Relaxed structures from a DFT study of the aqueous equilibrium [Si(OH)4] + C9H7NO ⇌ [Si(C9H6NO)(OH)3] + H2O; ligand, in any protonation state: 8-hydroxyquinolinate

They can include metastable forms and fragments. Learned potentials proposed many of the starting structures.

A dissolved species (9 C, 9 H, 1 N, 4 O and 1 Si atoms, singlet), relaxed in B3LYP-D4 in a continuum of water:
24
pbc="F F F"
Si 0.543 1.335 2.362
O 0.516 -0.276 1.97
C 0.236 -0.954 0.828
C 0.219 -2.335 0.826
C -0.066 -3.041 -0.369
C -0.331 -2.376 -1.549
C -0.321 -0.956 -1.574
C -0.581 -0.181 -2.736
C -0.548 1.196 -2.662
C -0.254 1.81 -1.419
N -0.006 1.12 -0.321
C -0.034 -0.236 -0.374
H 0.428 -2.873 1.753
H -0.072 -4.133 -0.344
H -0.55 -2.922 -2.469
H -0.805 -0.69 -3.677
H -0.744 1.817 -3.537
H -0.224 2.901 -1.337
O 1.792 2.164 1.71
O 0.944 1.354 3.949
O -0.938 2.032 2.27
H 1.752 2.243 0.744
H 0.351 0.923 4.581
H -1.309 2.079 1.375

A dissolved species (9 C, 11 H, 1 N, 5 O and 1 Si atoms, singlet), relaxed in B3LYP-D4 in a continuum of water:
27
pbc="F F F"
Si 1.638 1.7 1.288
O 0.531 1.631 -0.178
C -0.552 0.904 -0.429
C -1.813 1.48 -0.557
C -2.953 0.713 -0.887
C -2.866 -0.65 -1.097
C -1.607 -1.289 -0.978
C -1.42 -2.68 -1.185
C -0.168 -3.255 -1.061
C 0.92 -2.439 -0.722
N 0.75 -1.136 -0.529
C -0.46 -0.508 -0.64
H -1.904 2.557 -0.4
H -3.918 1.217 -0.976
H -3.743 -1.247 -1.355
H -2.287 -3.293 -1.444
H -0.009 -4.322 -1.217
H 1.935 -2.821 -0.597
O 0.349 1.142 2.211
O 1.919 3.312 0.903
O 2.609 0.54 0.501
O 2.658 1.792 2.698
H 1.574 -0.553 -0.234
H 0.578 1.06 3.147
H 1.445 3.595 0.109
H 3.338 0.221 1.052
H 3.454 2.327 2.577

A dissolved species (9 C, 9 H, 1 N, 4 O and 1 Si atoms, singlet), relaxed in B3LYP-D4 in a continuum of water:
24
pbc="F F F"
Si -0.109 1.89 1.223
O -1.499 0.907 0.934
C -1.38 -0.215 0.193
C -2.391 -1.085 -0.153
C -2.07 -2.227 -0.941
C -0.784 -2.497 -1.373
C 0.273 -1.61 -1.026
C 1.641 -1.73 -1.378
C 2.546 -0.771 -0.954
C 2.108 0.322 -0.175
N 0.833 0.449 0.164
C -0.061 -0.481 -0.243
H -3.418 -0.904 0.172
H -2.879 -2.91 -1.21
H -0.567 -3.38 -1.977
H 1.972 -2.579 -1.982
H 3.603 -0.843 -1.213
H 2.8 1.093 0.17
O 0.963 1.514 2.442
O -0.991 3.006 2.166
O 0.355 2.911 -0.015
H 0.805 2.01 3.259
H -1.834 3.3 1.794
H 0.083 3.831 0.121

A dissolved species with 12 outer waters (9 C, 33 H, 1 N, 16 O and 1 Si atoms, singlet), relaxed in B3LYP-D4 in a continuum of water:
60
pbc="F F F"
Si 0.619 -0.891 0.368
O 0.601 -2.462 -0.144
C -0.025 -3.142 -1.137
C -0.181 -4.511 -1.025
C -0.82 -5.246 -2.052
C -1.304 -4.617 -3.181
C -1.156 -3.211 -3.322
C -1.63 -2.487 -4.448
C -1.447 -1.123 -4.503
C -0.779 -0.477 -3.432
N -0.32 -1.114 -2.373
C -0.503 -2.458 -2.296
H 0.194 -5.015 -0.132
H -0.93 -6.327 -1.936
H -1.802 -5.18 -3.973
H -2.136 -3.024 -5.254
H -1.801 -0.534 -5.351
H -0.625 0.605 -3.465
O 1.711 0.069 -0.369
O 1.233 -1.008 1.879
O -0.892 -0.277 0.43
H 1.484 0.567 -1.194
H 0.729 -1.521 2.574
H -1.045 0.544 -0.125
O -0.168 -2.263 3.743
H 0.379 -2.753 4.374
H -0.552 -1.505 4.257
O -4.124 2.007 1.402
H -3.283 1.762 1.862
H -4.5 2.725 1.932
O -3.701 2.618 -1.246
H -3.896 3.557 -1.384
H -3.896 2.453 -0.289
O -1.08 2.024 -0.837
H -0.432 2.055 -1.572
H -1.973 2.292 -1.163
O -1.261 -0.067 4.933
H -1.411 0.484 4.122
H -0.607 0.422 5.454
O 2.486 2.317 1.109
H 2.29 1.465 0.658
H 3.194 2.112 1.769
O 1.237 1.877 -2.323
H 1.43 1.758 -3.265
H 1.813 2.621 -2.007
O 2.778 3.789 -1.157
H 2.302 4.625 -1.04
H 2.746 3.346 -0.271
O -0.128 3.187 1.505
H 0.817 2.911 1.495
H -0.466 2.883 0.631
O 4.396 1.574 2.929
H 4.297 0.597 2.792
H 5.3 1.779 2.647
O 3.887 -1.081 2.518
H 4.363 -1.442 1.755
H 2.936 -1.08 2.248
O -1.737 1.241 2.589
H -1.131 1.991 2.361
H -1.479 0.558 1.929

A dissolved species with 12 outer waters (9 C, 33 H, 1 N, 16 O and 1 Si atoms, singlet), relaxed in B3LYP-D4 in a continuum of water:
60
pbc="F F F"
Si -0.225 -0.37 -0.3
O -1.457 -1.535 -0.629
C -1.143 -2.688 -1.254
C -2.012 -3.699 -1.605
C -1.489 -4.853 -2.255
C -0.144 -5 -2.546
C 0.767 -3.967 -2.191
C 2.169 -3.951 -2.404
C 2.914 -2.86 -1.986
C 2.279 -1.77 -1.353
N 0.97 -1.766 -1.15
C 0.232 -2.827 -1.55
H -3.078 -3.617 -1.387
H -2.185 -5.649 -2.529
H 0.228 -5.898 -3.044
H 2.652 -4.8 -2.895
H 3.994 -2.827 -2.137
H 2.843 -0.901 -1.01
O 0.757 -0.508 1.025
O -1.363 0.669 0.46
O 0.213 0.626 -1.557
H 0.666 0.133 1.779
H -2.146 0.915 -0.095
H -0.024 1.584 -1.459
O -2.655 3.744 -2.128
H -2.68 3.767 -3.096
H -1.696 3.666 -1.894
O -3.49 1.358 -1.087
H -4.294 1.512 -0.57
H -3.262 2.237 -1.484
O 0.931 1.146 3.15
H 0.144 1.131 3.749
H 1.643 0.638 3.604
O -1.429 1.205 4.577
H -1.892 0.592 3.957
H -1.713 2.101 4.286
O 2.23 3.739 -2.662
H 2.338 2.788 -2.915
H 3.017 3.954 -2.14
O 2.954 -0.468 4.143
H 2.859 -1.171 3.453
H 2.726 -0.903 4.979
O -0.356 2.976 1.438
H 0.359 2.615 1.999
H -0.793 2.149 1.101
O 2.304 1.053 -3.251
H 2.009 0.853 -4.152
H 1.554 0.779 -2.667
O -2.509 -0.469 2.667
H -3.469 -0.415 2.547
H -2.124 -0.058 1.85
O 2.59 -2.217 2.04
H 1.896 -1.669 1.594
H 2.141 -3.039 2.288
O -0.106 3.32 -1.298
H -0.014 3.387 -0.322
H 0.756 3.584 -1.703
O -2.118 3.677 3.437
H -1.787 4.466 3.891
H -1.487 3.527 2.689
